Relaxed structures from a DFT study of one Na atom on free-standing monolayer 1H-MoS2 with one S vacancy in the upper face, at 4% biaxial tension

They can include metastable forms and reference structures, such as a clean host or a free molecule. Learned potentials proposed many of the starting structures, and made any amorphous part.

A slab (Mo27NaS53, net moment 1 μB), relaxed in r2SCAN+rVV10:
81
Lattice="14.8468 8.5718 0 -14.8468 8.5718 0 0 0 17" pbc="T T F"
S 0.005 0.003 6.049
S -4.95 2.86 6.031
S -1.654 2.895 5.976
S 1.663 2.866 5.994
S 4.946 2.857 6.039
S -9.887 5.714 6.028
S -6.593 5.715 6.033
S -3.299 5.726 6.028
S 0.004 5.726 6.028
S 3.297 5.719 6.034
S 6.586 5.714 6.04
S 9.881 5.706 6.042
S -11.534 8.581 5.994
S -8.246 8.57 6.034
S -4.95 8.571 6.042
S -1.652 8.577 6.037
S 1.65 8.579 6.034
S 4.946 8.573 6.04
S 8.235 8.572 6.034
S 11.525 8.564 6
S -6.606 11.421 6.041
S -3.306 11.42 6.037
S 0.001 11.429 6.034
S 3.308 11.425 6.029
S 6.6 11.427 6.035
S -1.667 14.272 6.003
S 1.68 14.265 5.978
Mo -1.666 1.011 7.458
Mo 1.671 0.965 7.494
Mo -3.289 3.818 7.537
Mo 0.006 3.802 7.529
Mo 3.292 3.81 7.548
Mo -11.551 6.678 7.529
Mo -1.649 6.67 7.55
Mo 11.547 6.668 7.536
Mo -9.903 9.52 7.549
Mo 9.892 9.526 7.543
Mo -1.652 12.377 7.547
Mo 1.661 12.387 7.54
Mo 4.951 12.382 7.549
Mo 0.044 15.197 7.46
Mo -6.596 3.811 7.55
Mo 6.592 3.807 7.558
Mo -8.243 6.666 7.55
Mo -4.946 6.665 7.555
Mo 1.649 6.673 7.551
Mo 4.939 6.667 7.559
Mo 8.23 6.671 7.555
Mo -6.604 9.518 7.56
Mo -3.3 9.523 7.562
Mo 0.001 9.527 7.553
Mo 3.298 9.53 7.556
Mo 6.595 9.526 7.559
Mo -4.956 12.366 7.557
S -1.614 2.835 9.038
S 1.618 2.817 9.047
S -11.599 8.567 9.047
S 11.605 8.598 9.028
S -1.599 14.326 9.029
S 1.649 14.33 9.04
S -4.938 2.859 9.057
S 4.936 2.852 9.069
S -9.904 5.723 9.056
S -6.596 5.712 9.071
S -3.292 5.71 9.068
S 0.003 5.706 9.056
S 3.287 5.711 9.072
S 6.584 5.714 9.075
S 9.885 5.709 9.058
S -8.259 8.564 9.073
S -4.951 8.566 9.077
S -1.645 8.57 9.073
S 1.648 8.576 9.072
S 4.943 8.575 9.075
S 8.249 8.576 9.072
S -6.608 11.42 9.076
S -3.298 11.43 9.074
S 0.006 11.439 9.06
S 3.299 11.44 9.069
S 6.599 11.435 9.071
Na 11.566 6.68 11.024

A slab (Mo27NaS53, net moment 1 μB), relaxed in r2SCAN+rVV10:
81
Lattice="14.8468 8.5718 0 -14.8468 8.5718 0 0 0 17" pbc="T T F"
S -4.951 2.862 6.028
S -1.664 2.89 5.974
S 1.657 2.86 5.991
S 4.945 2.857 6.037
S -9.878 5.718 6.029
S -6.589 5.719 6.032
S -3.3 5.727 6.026
S 0 5.717 6.028
S 3.295 5.712 6.033
S 6.585 5.712 6.038
S 9.877 5.717 6.036
S -11.529 8.577 5.994
S -8.24 8.576 6.033
S -4.947 8.579 6.038
S -1.65 8.574 6.035
S 1.649 8.569 6.035
S 4.945 8.568 6.039
S 8.233 8.57 6.032
S 11.509 8.563 5.99
S -6.606 11.432 6.039
S -3.308 11.432 6.034
S 0.001 11.425 6.042
S 3.313 11.422 6.03
S 6.603 11.428 6.033
S -1.682 14.282 6.003
S 1.688 14.264 5.986
S 14.839 8.571 6.052
Mo -1.693 1.002 7.456
Mo -6.594 3.813 7.548
Mo -3.293 3.819 7.536
Mo -0.001 3.792 7.527
Mo 3.288 3.803 7.546
Mo -11.535 6.683 7.534
Mo -1.651 6.667 7.548
Mo 11.527 6.683 7.544
Mo -13.177 9.531 7.489
Mo -9.899 9.522 7.547
Mo 9.891 9.525 7.541
Mo -1.66 12.389 7.542
Mo 1.671 12.382 7.539
Mo 4.958 12.383 7.549
Mo 0.033 15.193 7.457
Mo 6.589 3.809 7.557
Mo -8.235 6.671 7.55
Mo -4.943 6.671 7.553
Mo 1.649 6.663 7.55
Mo 4.938 6.662 7.557
Mo 8.233 6.667 7.555
Mo -6.6 9.527 7.557
Mo -3.298 9.53 7.556
Mo 0.001 9.512 7.556
Mo 3.299 9.523 7.555
Mo 6.595 9.524 7.555
Mo -4.959 12.386 7.555
S -1.626 2.826 9.037
S 1.612 2.807 9.043
S -11.591 8.573 9.046
S 11.585 8.596 9.032
S -1.627 14.347 9.029
S 1.657 14.336 9.038
S -4.939 2.859 9.056
S 4.935 2.852 9.067
S -9.889 5.725 9.057
S -6.589 5.716 9.069
S -3.294 5.71 9.067
S -0.002 5.695 9.055
S 3.286 5.702 9.071
S 6.586 5.713 9.076
S 9.886 5.724 9.066
S -8.251 8.572 9.072
S -4.946 8.575 9.073
S -1.651 8.565 9.07
S 1.651 8.562 9.072
S 4.946 8.57 9.073
S 8.247 8.575 9.07
S -6.606 11.432 9.075
S -3.302 11.441 9.07
S 0.003 11.429 9.053
S 3.308 11.434 9.068
S 6.605 11.433 9.069
Na 0.002 13.352 11.026

A slab (Mo27NaS53, net moment 1 μB), relaxed in r2SCAN+rVV10:
81
Lattice="14.8468 8.5718 0 -14.8468 8.5718 0 0 0 17" pbc="T T F"
S -0.003 0.022 6.425
S -1.659 2.926 6.384
S 1.665 2.875 6.416
S -9.883 5.738 6.443
S -3.301 5.754 6.447
S 0.007 5.751 6.444
S -11.545 8.612 6.415
S 11.523 8.587 6.405
S 3.313 11.443 6.447
S 0.005 11.45 6.45
S -1.669 14.293 6.405
S 1.684 14.28 6.383
S -4.949 2.886 6.45
S 4.949 2.881 6.464
S -6.593 5.744 6.455
S 3.305 5.733 6.459
S 6.598 5.735 6.464
S 9.891 5.734 6.453
S -8.25 8.604 6.459
S -4.95 8.604 6.462
S -1.649 8.604 6.455
S 1.658 8.597 6.455
S 4.956 8.59 6.462
S 8.25 8.596 6.456
S 6.606 11.45 6.455
S -6.601 11.454 6.464
S -3.298 11.454 6.456
Mo -1.661 1.03 7.852
Mo 1.636 0.968 7.914
Mo 0.005 3.821 7.937
Mo -11.556 6.702 7.936
Mo 11.557 6.696 7.949
Mo 0.041 15.226 7.851
Mo -6.593 3.837 7.971
Mo -3.291 3.843 7.955
Mo 3.294 3.822 7.974
Mo 6.597 3.832 7.985
Mo -8.245 6.695 7.97
Mo -4.945 6.696 7.975
Mo -1.647 6.695 7.966
Mo 1.654 6.691 7.97
Mo 4.949 6.686 7.982
Mo 8.251 6.691 7.976
Mo -9.91 9.548 7.974
Mo 3.306 9.548 7.975
Mo 6.606 9.547 7.978
Mo -6.602 9.551 7.982
Mo -3.296 9.554 7.978
Mo 0.006 9.55 7.971
Mo 9.908 9.552 7.964
Mo -4.947 12.407 7.976
Mo -1.641 12.412 7.963
Mo 1.663 12.407 7.955
Mo 4.954 12.405 7.966
S -1.612 2.848 9.448
S 11.627 8.609 9.444
S -1.597 14.372 9.443
S 1.64 14.359 9.447
S 1.604 2.826 9.462
S -4.934 2.885 9.479
S 4.94 2.876 9.496
S -9.909 5.749 9.47
S -6.596 5.741 9.49
S -3.291 5.738 9.485
S 0.004 5.723 9.47
S 3.292 5.729 9.494
S 6.602 5.739 9.5
S 9.914 5.748 9.482
S -11.618 8.583 9.462
S -8.259 8.593 9.494
S -4.946 8.6 9.496
S -1.643 8.597 9.49
S 1.653 8.596 9.49
S 4.954 8.595 9.496
S 8.264 8.599 9.491
S -6.596 11.455 9.5
S -3.288 11.465 9.491
S 0.011 11.463 9.478
S 3.303 11.461 9.485
S 6.603 11.458 9.49
Na 14.488 8.386 10.617

A slab (Mo27NaS53, net moment 1 μB), relaxed in r2SCAN+rVV10:
81
Lattice="14.8468 8.5718 0 -14.8468 8.5718 0 0 0 17" pbc="T T F"
Na 13.254 9.473 5.984
S -1.659 2.911 7.922
S 1.667 2.873 7.927
S 11.509 8.548 7.936
S -11.525 8.573 7.93
S 1.68 14.248 7.917
S -1.674 14.257 7.927
S -4.956 2.863 7.968
S -9.891 5.711 7.969
S -6.599 5.718 7.972
S -3.306 5.734 7.969
S 0.009 5.73 7.97
S 3.307 5.723 7.971
S 6.597 5.71 7.98
S -8.245 8.57 7.973
S -4.954 8.574 7.979
S -1.65 8.575 7.974
S 1.657 8.576 7.973
S 4.952 8.568 7.979
S 8.236 8.566 7.974
S -9.894 11.428 7.976
S -6.605 11.422 7.979
S -3.309 11.417 7.97
S 0.005 11.42 7.969
S 3.312 11.417 7.968
S 6.599 11.425 7.973
S -4.961 14.27 7.976
S 0.007 17.13 8.021
Mo -1.69 1.01 9.412
Mo -13.157 9.545 9.424
Mo 0.028 15.159 9.398
Mo -6.599 3.812 9.486
Mo -3.301 3.825 9.475
Mo 0.013 3.806 9.467
Mo 3.297 3.812 9.48
Mo -11.557 6.672 9.469
Mo -8.247 6.667 9.489
Mo -4.951 6.67 9.494
Mo -1.649 6.671 9.488
Mo 1.657 6.673 9.488
Mo 4.95 6.664 9.497
Mo 8.246 6.662 9.494
Mo -9.901 9.517 9.485
Mo -6.604 9.521 9.498
Mo -3.301 9.522 9.494
Mo 0.004 9.523 9.489
Mo 3.304 9.524 9.495
Mo 6.6 9.522 9.495
Mo 9.891 9.525 9.478
Mo -8.251 12.377 9.497
Mo -4.955 12.372 9.493
Mo -1.654 12.375 9.475
Mo 1.664 12.377 9.478
Mo 4.952 12.378 9.488
Mo -3.297 15.223 9.476
S -1.622 2.842 10.976
S 1.627 2.821 10.981
S -4.942 2.857 10.996
S 4.938 2.851 11.004
S -9.908 5.72 10.995
S -6.601 5.713 11.01
S -3.297 5.715 11.007
S 0.007 5.707 10.994
S 3.296 5.71 11.01
S 6.599 5.711 11.016
S -11.597 8.564 10.985
S -8.258 8.566 11.012
S -4.951 8.571 11.014
S -1.646 8.572 11.009
S 1.652 8.574 11.011
S 4.952 8.571 11.015
S 8.255 8.571 11.009
S 11.592 8.575 10.965
S -6.603 11.424 11.016
S -3.296 11.43 11.008
S 0.003 11.436 10.995
S 3.303 11.432 11.009
S 6.601 11.432 11.009
S -4.942 14.281 11.004
S -1.616 14.31 10.968
S 1.642 14.315 10.981

A slab (Mo27NaS53, net moment 1 μB), relaxed in r2SCAN+rVV10:
81
Lattice="14.8468 8.5718 0 -14.8468 8.5718 0 0 0 17" pbc="T T F"
Na 13.263 7.658 5.989
S -1.662 2.903 7.914
S 1.666 2.879 7.924
S -11.521 8.576 7.923
S 11.508 8.566 7.926
S -1.675 14.257 7.926
S 1.684 14.253 7.913
S 0.008 0.005 8.015
S -4.956 2.87 7.964
S 4.951 2.859 7.972
S -9.887 5.714 7.965
S -6.596 5.719 7.969
S -3.303 5.729 7.965
S 0.004 5.725 7.965
S 3.303 5.722 7.968
S 6.592 5.712 7.974
S 9.882 5.706 7.97
S -8.241 8.572 7.968
S -4.953 8.572 7.974
S -1.651 8.572 7.968
S 1.654 8.573 7.968
S 4.947 8.569 7.974
S 8.229 8.57 7.965
S -6.605 11.425 7.974
S -3.311 11.414 7.965
S 0.007 11.417 7.963
S 3.311 11.419 7.964
S 6.599 11.429 7.968
Mo -1.689 1.023 9.4
Mo 1.692 0.977 9.416
Mo 0.042 15.17 9.398
Mo -6.6 3.814 9.483
Mo -3.295 3.823 9.474
Mo 0.004 3.801 9.464
Mo 3.295 3.813 9.479
Mo 6.595 3.808 9.492
Mo -11.553 6.675 9.463
Mo -8.244 6.669 9.485
Mo -4.949 6.668 9.491
Mo -1.651 6.67 9.483
Mo 1.653 6.671 9.485
Mo 4.946 6.666 9.493
Mo 8.241 6.666 9.487
Mo 11.541 6.664 9.471
Mo -9.898 9.52 9.479
Mo -6.602 9.523 9.493
Mo -3.301 9.522 9.488
Mo 0.003 9.522 9.483
Mo 3.301 9.524 9.49
Mo 6.596 9.525 9.489
Mo 9.885 9.53 9.467
Mo -4.954 12.377 9.487
Mo -1.653 12.368 9.466
Mo 1.663 12.379 9.473
Mo 4.951 12.38 9.483
S -1.622 2.84 10.979
S 1.623 2.819 10.978
S -4.944 2.856 10.991
S 4.939 2.852 11.001
S -9.906 5.723 10.99
S -6.599 5.714 11.007
S -3.295 5.714 11.004
S 0.003 5.705 10.991
S 3.293 5.711 11.007
S 6.596 5.714 11.011
S 9.901 5.717 10.998
S -11.594 8.568 10.978
S -8.256 8.569 11.007
S -4.949 8.572 11.01
S -1.646 8.572 11.004
S 1.649 8.573 11.006
S 4.948 8.573 11.01
S 8.252 8.576 11.002
S 11.588 8.587 10.955
S -6.601 11.428 11.011
S -3.295 11.431 11.001
S 0.001 11.435 10.99
S 3.301 11.434 11.003
S 6.599 11.433 11.005
S -1.616 14.315 10.953
S 1.649 14.319 10.978

A slab (Mo27NaS53, net moment 1 μB), relaxed in r2SCAN+rVV10:
81
Lattice="14.8468 8.5718 0 -14.8468 8.5718 0 0 0 17" pbc="T T F"
Na -0.008 1.805 5.987
S -1.673 2.907 7.914
S 1.666 2.876 7.929
S -11.529 8.569 7.928
S 11.513 8.555 7.927
S 1.68 14.245 7.912
S -1.678 14.259 7.927
S -9.89 5.709 7.966
S -6.601 5.72 7.968
S -3.312 5.742 7.961
S 0.001 5.733 7.965
S 3.308 5.728 7.967
S 6.598 5.713 7.974
S -8.247 8.573 7.97
S -4.956 8.581 7.975
S -1.654 8.581 7.97
S 1.654 8.577 7.97
S 4.954 8.571 7.975
S 8.241 8.568 7.969
S -9.89 11.43 7.971
S -6.603 11.428 7.975
S -3.309 11.424 7.969
S 0.001 11.423 7.966
S 3.312 11.416 7.964
S 6.6 11.425 7.97
S 9.885 11.434 7.964
S -4.958 14.279 7.972
S -0.008 17.122 8.015
Mo -1.704 1.003 9.398
Mo -13.161 9.53 9.426
Mo 0.03 15.158 9.391
Mo -6.601 3.813 9.483
Mo -3.308 3.831 9.465
Mo -0.001 3.811 9.465
Mo 3.303 3.817 9.473
Mo 6.596 3.809 9.492
Mo -8.249 6.668 9.486
Mo -4.955 6.675 9.488
Mo -1.655 6.676 9.482
Mo 1.653 6.673 9.484
Mo 4.95 6.667 9.492
Mo 8.246 6.665 9.49
Mo -9.904 9.52 9.482
Mo -6.606 9.526 9.494
Mo -3.304 9.529 9.491
Mo 0.001 9.525 9.486
Mo 3.304 9.523 9.491
Mo 6.602 9.523 9.491
Mo 9.896 9.522 9.476
Mo -4.954 12.379 9.49
Mo -1.655 12.38 9.476
Mo 1.664 12.376 9.474
Mo 4.952 12.377 9.484
Mo -3.298 15.237 9.474
Mo 3.29 15.24 9.465
S -1.635 2.842 10.965
S 1.623 2.821 10.969
S -4.941 2.861 10.99
S 4.937 2.855 11
S -6.602 5.716 11.006
S -3.303 5.718 11
S -0.001 5.71 10.99
S 3.296 5.71 11.004
S 6.598 5.714 11.011
S 9.904 5.717 11.001
S -11.599 8.559 10.983
S -8.261 8.57 11.008
S -4.954 8.576 11.011
S -1.65 8.576 11.006
S 1.65 8.574 11.007
S 4.953 8.572 11.011
S 8.257 8.572 11.006
S 11.593 8.58 10.968
S -6.604 11.43 11.013
S -3.298 11.436 11.007
S 0.003 11.437 10.994
S 3.302 11.431 11.005
S 6.602 11.431 11.006
S -1.615 14.318 10.966
S 1.641 14.312 10.976
S 4.938 14.29 10.992
